Relaxed structures from a DFT study of Al at the coincidence interface of Mo(110) with Ru(0001)

They can include metastable forms and reference structures, such as a clean host or a free molecule. Learned potentials proposed many of the starting structures, and made any amorphous part.

A periodic cell (AlMo89Ru64), relaxed in r2SCAN with the first 31 atoms held:
154
Lattice="-5.4571 -7.7175 0 11.8238 -2.5725 0 -0.0549 -0.0776 21.9907" pbc="T T T"
Ru -0.762 -8.306 18.39
Ru -5.352 -7.652 18.4
Ru 6.519 -7.525 18.443
Ru 1.784 -7.045 18.424
Ru 4.373 -6.079 18.427
Ru -0.421 -5.485 18.424
Ru 6.842 -4.699 18.4
Ru 9.372 -3.754 18.443
Ru 4.514 -3.25 18.439
Ru -0.374 -2.723 18.427
Ru 2.247 -1.646 18.439
Ru 4.053 -8.742 18.524
Ru -2.884 -6.584 18.488
Ru 9.046 -6.485 18.524
Ru 7.026 -2.016 18.488
Ru 2.083 -4.283 18.559
Mo -3.232 -7.916 20.695
Mo 2.267 -7.928 20.73
Mo 4.991 -7.882 20.741
Mo 7.729 -7.918 20.704
Mo -0.415 -7.815 20.73
Mo 1.317 -5.367 20.724
Mo 6.768 -5.431 20.709
Mo -1.415 -5.324 20.73
Mo 4.039 -5.251 20.724
Mo 9.545 -5.314 20.741
Mo 0.518 -2.761 20.724
Mo 5.887 -2.788 20.695
Mo 11.262 -2.821 20.709
Mo 3.181 -2.73 20.727
Mo 8.598 -2.744 20.704
Mo 1.395 -9.121 0.948
Mo 4.118 -9.127 0.959
Mo 6.845 -9.128 0.952
Mo 5.938 -6.553 0.964
Mo 8.663 -6.552 0.958
Mo -2.25 -6.545 0.95
Mo 0.489 -6.539 0.979
Mo 3.209 -6.539 0.966
Mo -0.418 -3.971 0.965
Mo 2.308 -3.968 0.966
Mo 5.035 -3.97 0.952
Mo 7.752 -3.983 0.953
Mo 10.48 -3.976 0.96
Mo 1.394 -1.395 0.953
Mo 4.128 -1.391 0.952
Mo -3.155 -7.836 3.186
Mo -0.424 -7.833 3.179
Mo 2.302 -7.836 3.181
Mo 5.029 -7.837 3.185
Mo 7.755 -7.838 3.182
Mo -1.34 -5.263 3.184
Mo 1.391 -5.259 3.19
Mo 4.124 -5.261 3.186
Mo 6.845 -5.267 3.176
Mo 9.578 -5.267 3.186
Mo 0.483 -2.687 3.177
Mo 3.211 -2.684 3.185
Mo 5.938 -2.69 3.183
Mo 8.663 -2.694 3.182
Mo 11.396 -2.696 3.179
Mo 1.386 -9.121 5.415
Mo 4.12 -9.124 5.402
Mo 6.847 -9.125 5.414
Mo -2.246 -6.552 5.399
Mo 0.484 -6.551 5.407
Mo 5.943 -6.559 5.423
Mo 8.661 -6.552 5.408
Mo 3.211 -6.547 5.412
Mo -0.424 -3.975 5.416
Mo 2.303 -3.973 5.418
Mo 5.03 -3.98 5.409
Mo 7.753 -3.982 5.406
Mo 10.485 -3.984 5.413
Mo 1.388 -1.405 5.414
Mo 4.125 -1.406 5.413
Mo -3.159 -7.862 7.626
Mo -0.442 -7.82 7.626
Mo 2.314 -7.841 7.628
Mo 5.015 -7.839 7.62
Mo -1.336 -5.25 7.621
Mo 1.4 -5.259 7.628
Mo 4.119 -5.262 7.65
Mo 6.837 -5.276 7.634
Mo 9.569 -5.268 7.62
Mo 0.482 -2.692 7.648
Mo 3.216 -2.69 7.64
Mo 5.942 -2.702 7.638
Mo 8.661 -2.7 7.632
Mo 11.378 -2.701 7.633
Mo 7.793 -7.872 7.663
Mo 6.786 -9.164 9.838
Mo 0.471 -6.595 9.808
Mo 4.198 -1.335 9.841
Mo 1.396 -9.167 9.853
Mo 4.122 -9.091 9.866
Mo 5.955 -6.66 9.851
Al -2.331 -6.515 9.867
Mo 3.2 -6.489 9.874
Mo 8.68 -6.487 9.87
Mo -0.389 -3.983 9.866
Mo 2.284 -3.981 9.89
Mo 4.997 -3.979 9.888
Mo 7.733 -3.993 9.851
Mo 10.387 -4.009 9.859
Mo 1.393 -1.415 9.874
Ru 8.089 -7.774 12.025
Ru 1.154 -5.599 12.037
Ru 8.63 -2.366 12.028
Ru 0.813 -8.297 12.133
Ru -3.869 -7.818 12.093
Ru -1.302 -6.812 12.131
Ru 3.647 -4.587 12.13
Ru 6.175 -3.36 12.112
Ru 1.276 -2.91 12.139
Ru 5.675 -8.865 12.16
Ru 3.391 -7.342 12.167
Ru 5.864 -5.991 12.178
Ru 8.396 -4.993 12.172
Ru -1.238 -4.056 12.16
Ru 3.752 -1.914 12.158
Ru -0.803 -1.284 12.195
Ru -0.735 -8.256 14.218
Ru 6.57 -7.536 14.238
Ru 1.8 -7.068 14.226
Ru -2.936 -6.582 14.237
Ru -0.452 -5.48 14.216
Ru 4.548 -3.271 14.249
Ru 7.047 -2.059 14.239
Ru 4.071 -8.739 14.286
Ru -5.434 -7.685 14.259
Ru 9.045 -6.464 14.287
Ru 4.299 -5.995 14.257
Ru 6.838 -4.792 14.261
Ru 2.05 -4.334 14.262
Ru 9.343 -3.713 14.252
Ru -0.269 -2.768 14.257
Ru 2.215 -1.617 14.25
Ru 5.652 -8.836 16.337
Ru 0.87 -8.358 16.327
Ru -3.827 -7.876 16.302
Ru 8.146 -7.754 16.318
Ru 3.37 -7.285 16.35
Ru -1.358 -6.78 16.325
Ru 5.915 -6.089 16.34
Ru 1.139 -5.608 16.288
Ru 8.424 -5.012 16.344
Ru 3.624 -4.557 16.335
Ru -1.177 -4.07 16.344
Ru 6.12 -3.335 16.301
Ru 1.311 -2.922 16.336
Ru 8.613 -2.298 16.323
Ru 3.811 -1.838 16.3
Ru -0.895 -1.268 16.343

A periodic cell (AlMo89Ru64), relaxed in r2SCAN with the first 31 atoms held:
154
Lattice="-5.4571 -7.7175 0 11.8238 -2.5725 0 -0.0549 -0.0776 21.9907" pbc="T T T"
Ru -0.762 -8.306 18.39
Ru -5.352 -7.652 18.4
Ru 6.519 -7.525 18.443
Ru 1.784 -7.045 18.424
Ru 4.373 -6.079 18.427
Ru -0.421 -5.485 18.424
Ru 6.842 -4.699 18.4
Ru 9.372 -3.754 18.443
Ru 4.514 -3.25 18.439
Ru -0.374 -2.723 18.427
Ru 2.247 -1.646 18.439
Ru 4.053 -8.742 18.524
Ru -2.884 -6.584 18.488
Ru 9.046 -6.485 18.524
Ru 7.026 -2.016 18.488
Ru 2.083 -4.283 18.559
Mo -3.232 -7.916 20.695
Mo 2.267 -7.928 20.73
Mo 4.991 -7.882 20.741
Mo 7.729 -7.918 20.704
Mo -0.415 -7.815 20.73
Mo 1.317 -5.367 20.724
Mo 6.768 -5.431 20.709
Mo -1.415 -5.324 20.73
Mo 4.039 -5.251 20.724
Mo 9.545 -5.314 20.741
Mo 0.518 -2.761 20.724
Mo 5.887 -2.788 20.695
Mo 11.262 -2.821 20.709
Mo 3.181 -2.73 20.727
Mo 8.598 -2.744 20.704
Mo -2.246 -6.54 0.949
Mo 7.753 -3.974 0.95
Mo 1.398 -9.116 0.95
Mo 4.121 -9.121 0.958
Mo 6.849 -9.124 0.955
Mo 0.492 -6.534 0.981
Mo 3.211 -6.534 0.964
Mo 5.942 -6.548 0.965
Mo 8.666 -6.546 0.958
Mo -0.413 -3.97 0.962
Mo 2.309 -3.96 0.971
Mo 5.039 -3.967 0.953
Mo 10.485 -3.975 0.966
Mo 1.397 -1.389 0.954
Mo 4.131 -1.386 0.952
Mo -3.147 -7.828 3.187
Mo -0.421 -7.821 3.182
Mo 2.31 -7.827 3.184
Mo 5.032 -7.826 3.184
Mo 7.763 -7.831 3.185
Mo -1.335 -5.25 3.185
Mo 1.401 -5.251 3.191
Mo 4.129 -5.25 3.184
Mo 6.854 -5.259 3.18
Mo 9.585 -5.254 3.177
Mo 0.49 -2.675 3.188
Mo 3.221 -2.675 3.184
Mo 5.942 -2.679 3.186
Mo 8.673 -2.685 3.183
Mo 11.401 -2.683 3.181
Mo 1.398 -9.11 5.404
Mo 4.129 -9.11 5.407
Mo 6.855 -9.114 5.403
Mo -2.238 -6.541 5.415
Mo 0.49 -6.535 5.409
Mo 3.226 -6.538 5.425
Mo 5.942 -6.538 5.412
Mo 8.676 -6.539 5.41
Mo -0.416 -3.962 5.415
Mo 2.314 -3.96 5.416
Mo 5.039 -3.965 5.412
Mo 7.763 -3.966 5.409
Mo 10.492 -3.971 5.413
Mo 1.402 -1.391 5.414
Mo 4.124 -1.385 5.431
Mo -0.407 -7.821 7.615
Mo 2.309 -7.816 7.631
Mo 5.061 -7.84 7.643
Mo 7.775 -7.809 7.614
Mo 6.858 -5.255 7.633
Mo -1.321 -5.24 7.633
Mo 1.406 -5.237 7.639
Mo 4.129 -5.242 7.643
Mo 9.589 -5.249 7.622
Mo 0.499 -2.678 7.643
Mo 3.234 -2.672 7.648
Mo 5.951 -2.678 7.649
Mo 8.664 -2.673 7.621
Mo 11.396 -2.693 7.631
Mo -3.177 -7.801 7.674
Mo 4.115 -9.063 9.845
Mo 0.468 -6.564 9.833
Mo 7.766 -3.975 9.841
Mo 10.414 -3.956 9.842
Mo 1.425 -9.161 9.873
Al 6.884 -9.167 9.886
Mo 5.957 -6.613 9.851
Mo -2.231 -6.525 9.858
Mo 3.235 -6.485 9.866
Mo 8.702 -6.532 9.862
Mo 2.312 -3.972 9.897
Mo 5.034 -4 9.887
Mo -0.362 -3.924 9.874
Mo 1.418 -1.449 9.886
Mo 4.186 -1.294 9.853
Ru 8.093 -7.751 12.041
Ru 1.151 -5.586 12.041
Ru 8.629 -2.358 12.036
Ru 5.643 -8.856 12.12
Ru -3.878 -7.847 12.086
Ru 3.642 -4.59 12.142
Ru 6.17 -3.361 12.1
Ru 1.27 -2.919 12.148
Ru 3.741 -1.93 12.147
Ru 0.809 -8.312 12.152
Ru 3.379 -7.351 12.162
Ru -1.303 -6.826 12.155
Ru 5.844 -6.017 12.194
Ru 8.377 -5.004 12.156
Ru -1.244 -4.088 12.16
Ru -0.812 -1.316 12.185
Ru 6.381 -10.26 14.237
Ru -0.734 -8.273 14.238
Ru 6.554 -7.552 14.241
Ru 1.793 -7.068 14.229
Ru -2.942 -6.593 14.242
Ru -0.448 -5.486 14.234
Ru 9.334 -3.724 14.242
Ru 7.043 -2.065 14.243
Ru 2.204 -1.614 14.24
Ru 4.083 -8.746 14.267
Ru 9.032 -6.48 14.266
Ru 4.288 -5.998 14.267
Ru 6.829 -4.794 14.257
Ru 2.048 -4.333 14.272
Ru 4.547 -3.274 14.252
Ru -0.278 -2.777 14.259
Ru 5.649 -8.843 16.339
Ru 0.871 -8.361 16.331
Ru -3.835 -7.881 16.301
Ru 8.137 -7.756 16.316
Ru 3.367 -7.294 16.348
Ru -1.363 -6.785 16.326
Ru 5.914 -6.094 16.335
Ru 1.143 -5.611 16.297
Ru 8.423 -5.019 16.339
Ru 3.623 -4.559 16.341
Ru -1.185 -4.075 16.348
Ru 10.923 -3.841 16.331
Ru 6.119 -3.337 16.304
Ru 1.304 -2.919 16.335
Ru 8.616 -2.3 16.315
Ru 3.803 -1.843 16.306

A slab (AlMo89Ru64), relaxed in r2SCAN with the first 31 atoms held:
154
Lattice="-5.4571 -7.7175 0 11.8238 -2.5725 0 0 0 32.57" pbc="T T F"
Ru -0.761 -8.306 12.695
Ru -5.352 -7.652 12.705
Ru 6.519 -7.525 12.748
Ru 1.785 -7.045 12.729
Ru 4.373 -6.079 12.733
Ru -0.421 -5.485 12.729
Ru 6.843 -4.699 12.705
Ru 9.372 -3.754 12.748
Ru 4.515 -3.25 12.744
Ru -0.373 -2.723 12.733
Ru 2.247 -1.647 12.744
Ru 4.053 -8.742 12.829
Ru -2.884 -6.584 12.793
Ru 9.047 -6.485 12.829
Ru 7.027 -2.016 12.793
Ru 2.083 -4.283 12.865
Mo -3.232 -7.916 15
Mo 2.268 -7.928 15.035
Mo 4.991 -7.882 15.046
Mo 7.729 -7.918 15.009
Mo -0.414 -7.815 15.035
Mo 1.317 -5.367 15.029
Mo 6.769 -5.432 15.014
Mo -1.415 -5.324 15.035
Mo 4.04 -5.251 15.029
Mo 9.545 -5.314 15.046
Mo 0.519 -2.761 15.029
Mo 5.887 -2.788 15
Mo 11.263 -2.821 15.014
Mo 3.182 -2.73 15.032
Mo 8.598 -2.745 15.009
Ru 5.664 -8.872 6.512
Ru 0.882 -8.383 6.511
Ru -3.888 -7.896 6.505
Ru 8.157 -7.74 6.503
Ru 3.388 -7.262 6.512
Ru -1.378 -6.784 6.512
Ru 5.892 -6.132 6.52
Ru 1.119 -5.647 6.508
Ru 8.392 -5.01 6.514
Ru 3.622 -4.54 6.503
Ru -1.158 -4.049 6.511
Ru 10.896 -3.881 6.519
Ru 6.125 -3.402 6.504
Ru 1.332 -2.922 6.502
Ru 8.626 -2.282 6.503
Ru 3.842 -1.798 6.502
Ru 4.069 -8.708 8.545
Ru -0.704 -8.228 8.52
Ru 6.582 -7.569 8.538
Ru 1.802 -7.083 8.525
Ru -2.963 -6.595 8.531
Ru 4.302 -5.975 8.531
Ru -0.46 -5.483 8.525
Ru 6.815 -4.826 8.52
Ru 2.04 -4.348 8.532
Ru -2.748 -3.888 8.545
Ru 9.312 -3.712 8.538
Ru 4.531 -3.247 8.52
Ru -0.249 -2.757 8.53
Ru 7.045 -2.096 8.531
Ru 2.246 -1.632 8.519
Ru -0.004 -0.005 8.52
Ru 5.651 -8.852 10.638
Ru 0.877 -8.368 10.635
Ru -3.838 -7.896 10.605
Ru 8.15 -7.75 10.63
Ru 3.374 -7.274 10.643
Ru -1.365 -6.781 10.635
Ru 5.91 -6.1 10.633
Ru 1.142 -5.616 10.608
Ru 8.411 -5.016 10.638
Ru 3.626 -4.55 10.64
Ru -1.166 -4.063 10.642
Ru 6.11 -3.354 10.604
Ru 1.318 -2.92 10.639
Ru 8.619 -2.291 10.63
Ru 3.819 -1.829 10.597
Ru -0.905 -1.281 10.633
Mo 6.793 -9.203 17.247
Mo -2.302 -6.621 17.242
Mo 7.699 -4.055 17.246
Mo 4.986 -4.048 17.241
Mo 1.338 -1.467 17.242
Mo 4.075 -1.467 17.247
Mo 6.798 -1.479 17.243
Mo 4.066 -9.2 17.252
Mo 0.433 -6.617 17.279
Mo 3.156 -6.614 17.258
Mo 5.886 -6.626 17.257
Mo 8.61 -6.625 17.253
Mo 10.432 -4.053 17.257
Mo -0.471 -4.048 17.258
Mo 2.253 -4.041 17.264
Mo -3.206 -7.91 19.478
Mo -0.477 -7.903 19.472
Mo 2.255 -7.913 19.474
Mo 4.977 -7.908 19.472
Mo 7.706 -7.911 19.468
Mo -1.396 -5.332 19.473
Mo 1.338 -5.338 19.483
Mo 4.066 -5.331 19.475
Mo 6.795 -5.34 19.468
Mo 9.523 -5.335 19.471
Mo 0.434 -2.763 19.476
Mo 3.162 -2.758 19.461
Mo 5.886 -2.761 19.477
Mo 8.614 -2.765 19.467
Mo 11.34 -2.766 19.468
Mo 4.064 -9.191 21.71
Mo 6.797 -9.194 21.698
Mo -2.299 -6.621 21.698
Mo 0.429 -6.622 21.685
Mo 3.16 -6.625 21.703
Mo 5.885 -6.622 21.695
Mo 8.619 -6.625 21.711
Mo 10.435 -4.051 21.696
Mo -0.484 -4.047 21.701
Mo 2.251 -4.047 21.71
Mo 4.975 -4.048 21.701
Mo 7.707 -4.049 21.698
Mo 1.342 -1.477 21.701
Mo 4.065 -1.48 21.713
Mo 6.798 -1.48 21.696
Mo -3.217 -7.902 23.947
Mo -0.487 -7.927 23.915
Mo 4.983 -7.911 23.938
Mo 7.699 -7.907 23.935
Mo 1.345 -5.318 23.916
Mo 4.076 -5.341 23.947
Mo 6.798 -5.335 23.942
Mo 9.522 -5.335 23.936
Mo 0.423 -2.757 23.946
Mo 5.894 -2.77 23.945
Mo 8.618 -2.765 23.934
Mo 11.343 -2.763 23.942
Mo 2.214 -7.883 23.966
Mo -1.354 -5.361 23.966
Mo 3.158 -2.764 23.953
Mo 4.07 -9.189 26.064
Mo 6.778 -9.206 26.075
Mo -2.351 -6.598 26.052
Mo 3.209 -6.645 26.052
Mo 5.905 -6.61 26.075
Mo 8.615 -6.626 26.064
Mo 2.217 -4.079 26.061
Mo 4.977 -4.055 26.056
Mo 7.699 -4.069 26.069
Mo -0.508 -4.007 26.051
Mo 10.441 -4.031 26.069
Mo 1.34 -1.473 26.056
Mo 6.825 -1.52 26.051
Mo 4.098 -1.449 26.059
Al 0.429 -6.623 26.214

A slab (AlMo90Ru64), relaxed in r2SCAN with the first 31 atoms held:
155
Lattice="-5.4571 -7.7175 0 11.8238 -2.5725 0 0 0 32.57" pbc="T T F"
Ru -0.761 -8.306 12.695
Ru -5.352 -7.652 12.705
Ru 6.519 -7.525 12.748
Ru 1.785 -7.045 12.729
Ru 4.373 -6.079 12.733
Ru -0.421 -5.485 12.729
Ru 6.843 -4.699 12.705
Ru 9.372 -3.754 12.748
Ru 4.515 -3.25 12.744
Ru -0.373 -2.723 12.733
Ru 2.247 -1.647 12.744
Ru 4.053 -8.742 12.829
Ru -2.884 -6.584 12.793
Ru 9.047 -6.485 12.829
Ru 7.027 -2.016 12.793
Ru 2.083 -4.283 12.865
Mo -3.232 -7.916 15
Mo 2.268 -7.928 15.035
Mo 4.991 -7.882 15.046
Mo 7.729 -7.918 15.009
Mo -0.414 -7.815 15.035
Mo 1.317 -5.367 15.029
Mo 6.769 -5.432 15.014
Mo -1.415 -5.324 15.035
Mo 4.04 -5.251 15.029
Mo 9.545 -5.314 15.046
Mo 0.519 -2.761 15.029
Mo 5.887 -2.788 15
Mo 11.263 -2.821 15.014
Mo 3.182 -2.73 15.032
Mo 8.598 -2.745 15.009
Al 6.365 -10.289 4.703
Ru 5.607 -8.778 6.49
Ru 0.883 -8.385 6.509
Ru -3.77 -7.918 6.479
Ru 8.162 -7.729 6.499
Ru 3.398 -7.265 6.511
Ru -1.38 -6.797 6.51
Ru 5.88 -6.138 6.517
Ru 1.113 -5.639 6.502
Ru 8.385 -5.002 6.509
Ru 3.62 -4.542 6.501
Ru -1.145 -4.052 6.509
Ru 10.835 -3.962 6.492
Ru 6.136 -3.404 6.499
Ru 1.338 -2.936 6.498
Ru 8.607 -2.281 6.502
Ru 3.839 -1.788 6.502
Ru -0.698 -8.23 8.52
Ru 6.592 -7.564 8.542
Ru 1.798 -7.079 8.521
Ru -2.961 -6.581 8.537
Ru 4.296 -5.97 8.531
Ru -0.457 -5.488 8.528
Ru 6.81 -4.825 8.522
Ru 2.04 -4.352 8.525
Ru -2.747 -3.886 8.538
Ru 9.302 -3.707 8.543
Ru 4.537 -3.249 8.517
Ru -0.24 -2.765 8.537
Ru 7.039 -2.096 8.527
Ru 2.248 -1.648 8.531
Ru -0.006 -0.011 8.497
Ru 4.053 -8.708 8.56
Ru 5.656 -8.856 10.627
Ru 0.876 -8.368 10.637
Ru -3.842 -7.895 10.595
Ru 8.148 -7.751 10.634
Ru 3.37 -7.27 10.644
Ru -1.365 -6.784 10.634
Ru 5.909 -6.101 10.631
Ru 1.145 -5.616 10.61
Ru 8.412 -5.019 10.637
Ru 3.625 -4.549 10.64
Ru -1.17 -4.064 10.644
Ru 6.109 -3.353 10.607
Ru 1.314 -2.922 10.647
Ru 8.618 -2.295 10.635
Ru 3.822 -1.83 10.599
Ru -0.903 -1.279 10.625
Mo 6.792 -9.203 17.246
Mo -2.302 -6.62 17.243
Mo 7.699 -4.057 17.245
Mo 4.982 -4.046 17.247
Mo 1.341 -1.471 17.248
Mo 4.075 -1.466 17.246
Mo 6.798 -1.48 17.244
Mo 4.066 -9.201 17.253
Mo 0.434 -6.617 17.276
Mo 3.156 -6.615 17.258
Mo 5.886 -6.627 17.255
Mo 8.611 -6.625 17.253
Mo 10.431 -4.053 17.256
Mo -0.472 -4.048 17.258
Mo 2.252 -4.043 17.262
Mo -3.209 -7.909 19.475
Mo -0.479 -7.906 19.469
Mo 2.252 -7.912 19.474
Mo 4.977 -7.908 19.474
Mo 7.705 -7.912 19.471
Mo -1.394 -5.334 19.473
Mo 1.339 -5.337 19.479
Mo 4.069 -5.333 19.471
Mo 6.794 -5.34 19.468
Mo 9.525 -5.336 19.474
Mo 0.432 -2.761 19.473
Mo 3.161 -2.759 19.473
Mo 5.887 -2.764 19.474
Mo 8.612 -2.766 19.47
Mo 11.34 -2.767 19.468
Mo 4.069 -9.196 21.703
Mo 6.796 -9.194 21.703
Mo -2.298 -6.625 21.701
Mo 0.429 -6.623 21.702
Mo 3.158 -6.623 21.706
Mo 5.886 -6.622 21.701
Mo 8.614 -6.622 21.703
Mo -0.48 -4.05 21.705
Mo 4.98 -4.05 21.701
Mo 7.707 -4.05 21.703
Mo 10.435 -4.051 21.701
Mo 2.249 -4.05 21.703
Mo 1.338 -1.475 21.701
Mo 4.068 -1.478 21.706
Mo 6.794 -1.478 21.7
Mo -3.209 -7.908 23.946
Mo -0.48 -7.91 23.946
Mo 2.249 -7.909 23.945
Mo 4.977 -7.911 23.946
Mo 7.706 -7.909 23.944
Mo -1.39 -5.337 23.945
Mo 1.34 -5.335 23.947
Mo 4.067 -5.337 23.946
Mo 6.797 -5.336 23.946
Mo 9.524 -5.338 23.946
Mo 0.43 -2.765 23.946
Mo 3.158 -2.764 23.943
Mo 5.887 -2.764 23.946
Mo 8.615 -2.764 23.944
Mo 11.344 -2.763 23.946
Mo 4.069 -9.195 26.07
Mo 6.795 -9.195 26.068
Mo -2.299 -6.623 26.067
Mo 0.43 -6.623 26.07
Mo 3.158 -6.623 26.067
Mo 5.888 -6.623 26.069
Mo 8.616 -6.622 26.069
Mo -0.48 -4.05 26.068
Mo 2.247 -4.052 26.07
Mo 4.976 -4.05 26.068
Mo 7.706 -4.051 26.068
Mo 10.433 -4.05 26.068
Mo 1.34 -1.479 26.068
Mo 4.068 -1.477 26.068
Mo 6.797 -1.478 26.068

A slab (AlMo90Ru64), relaxed in r2SCAN with the first 31 atoms held:
155
Lattice="-5.4571 -7.7175 0 11.8238 -2.5725 0 0 0 32.57" pbc="T T F"
Ru -0.761 -8.306 12.695
Ru -5.352 -7.652 12.705
Ru 6.519 -7.525 12.748
Ru 1.785 -7.045 12.729
Ru 4.373 -6.079 12.733
Ru -0.421 -5.485 12.729
Ru 6.843 -4.699 12.705
Ru 9.372 -3.754 12.748
Ru 4.515 -3.25 12.744
Ru -0.373 -2.723 12.733
Ru 2.247 -1.647 12.744
Ru 4.053 -8.742 12.829
Ru -2.884 -6.584 12.793
Ru 9.047 -6.485 12.829
Ru 7.027 -2.016 12.793
Ru 2.083 -4.283 12.865
Mo -3.232 -7.916 15
Mo 2.268 -7.928 15.035
Mo 4.991 -7.882 15.046
Mo 7.729 -7.918 15.009
Mo -0.414 -7.815 15.035
Mo 1.317 -5.367 15.029
Mo 6.769 -5.432 15.014
Mo -1.415 -5.324 15.035
Mo 4.04 -5.251 15.029
Mo 9.545 -5.314 15.046
Mo 0.519 -2.761 15.029
Mo 5.887 -2.788 15
Mo 11.263 -2.821 15.014
Mo 3.182 -2.73 15.032
Mo 8.598 -2.745 15.009
Al 5.382 -2.001 4.648
Ru 5.654 -8.875 6.509
Ru 0.923 -8.339 6.482
Ru -3.885 -7.896 6.509
Ru 8.163 -7.745 6.5
Ru 3.394 -7.267 6.514
Ru -1.381 -6.777 6.504
Ru 5.894 -6.132 6.52
Ru 1.113 -5.644 6.509
Ru 8.395 -5.007 6.517
Ru 3.623 -4.538 6.488
Ru -1.157 -4.061 6.507
Ru 10.892 -3.877 6.514
Ru 6.168 -3.467 6.478
Ru 1.332 -2.922 6.503
Ru 8.633 -2.283 6.495
Ru 3.757 -1.783 6.479
Ru 4.074 -8.709 8.544
Ru -0.704 -8.225 8.518
Ru 6.582 -7.575 8.533
Ru 1.807 -7.077 8.538
Ru -2.964 -6.592 8.529
Ru 4.303 -5.973 8.526
Ru -0.462 -5.479 8.524
Ru 6.823 -4.84 8.54
Ru 2.041 -4.348 8.525
Ru -2.744 -3.89 8.542
Ru 9.318 -3.712 8.536
Ru 4.531 -3.251 8.515
Ru -0.255 -2.759 8.527
Ru 11.817 -2.574 8.518
Ru 7.05 -2.095 8.531
Ru 2.226 -1.63 8.542
Ru 5.652 -8.853 10.638
Ru 0.875 -8.37 10.627
Ru -3.84 -7.889 10.609
Ru 8.151 -7.749 10.63
Ru 3.376 -7.273 10.643
Ru -1.363 -6.784 10.632
Ru 5.909 -6.103 10.633
Ru 1.142 -5.614 10.608
Ru 8.416 -5.015 10.64
Ru 3.628 -4.547 10.636
Ru -1.166 -4.065 10.643
Ru 6.109 -3.352 10.596
Ru 1.315 -2.924 10.641
Ru 8.617 -2.292 10.628
Ru 3.824 -1.831 10.588
Ru -0.905 -1.28 10.634
Mo 6.792 -9.203 17.245
Mo -2.302 -6.62 17.243
Mo 7.699 -4.057 17.245
Mo 4.982 -4.046 17.247
Mo 1.341 -1.47 17.248
Mo 4.075 -1.466 17.246
Mo 6.798 -1.479 17.243
Mo 4.066 -9.2 17.253
Mo 0.434 -6.617 17.275
Mo 3.156 -6.614 17.257
Mo 5.886 -6.626 17.256
Mo 8.61 -6.626 17.254
Mo 10.431 -4.053 17.256
Mo -0.472 -4.048 17.258
Mo 2.252 -4.043 17.262
Mo -3.209 -7.908 19.474
Mo -0.478 -7.905 19.468
Mo 2.252 -7.911 19.474
Mo 4.977 -7.908 19.474
Mo 7.706 -7.912 19.47
Mo -1.394 -5.333 19.473
Mo 1.339 -5.336 19.479
Mo 4.069 -5.332 19.471
Mo 6.794 -5.34 19.468
Mo 9.525 -5.335 19.474
Mo 0.432 -2.761 19.472
Mo 3.162 -2.759 19.472
Mo 5.887 -2.763 19.474
Mo 8.612 -2.765 19.47
Mo 11.341 -2.766 19.468
Mo 1.337 -9.195 21.7
Mo 4.069 -9.195 21.702
Mo 6.796 -9.194 21.703
Mo -2.298 -6.624 21.7
Mo 0.43 -6.622 21.702
Mo 3.159 -6.622 21.705
Mo 5.886 -6.622 21.701
Mo 8.614 -6.621 21.703
Mo 10.435 -4.05 21.701
Mo -0.48 -4.049 21.705
Mo 2.249 -4.049 21.703
Mo 4.98 -4.05 21.701
Mo 7.707 -4.049 21.703
Mo 1.338 -1.474 21.701
Mo 4.067 -1.477 21.705
Mo -3.208 -7.907 23.945
Mo -0.48 -7.909 23.945
Mo 2.249 -7.908 23.945
Mo 4.977 -7.91 23.945
Mo 7.706 -7.908 23.943
Mo -1.389 -5.336 23.945
Mo 1.34 -5.334 23.946
Mo 4.068 -5.336 23.945
Mo 6.797 -5.335 23.945
Mo 9.524 -5.336 23.945
Mo 0.43 -2.764 23.945
Mo 3.158 -2.763 23.943
Mo 5.888 -2.763 23.945
Mo 8.615 -2.763 23.943
Mo 11.344 -2.762 23.946
Mo 1.34 -9.194 26.067
Mo 4.069 -9.194 26.069
Mo 6.795 -9.194 26.067
Mo -2.299 -6.622 26.066
Mo 0.43 -6.622 26.069
Mo 3.158 -6.622 26.066
Mo 5.888 -6.622 26.068
Mo 8.616 -6.621 26.068
Mo 2.247 -4.051 26.069
Mo 7.707 -4.05 26.067
Mo -0.48 -4.049 26.067
Mo 4.976 -4.049 26.067
Mo 10.434 -4.048 26.067
Mo 1.341 -1.478 26.067
Mo 4.068 -1.476 26.067
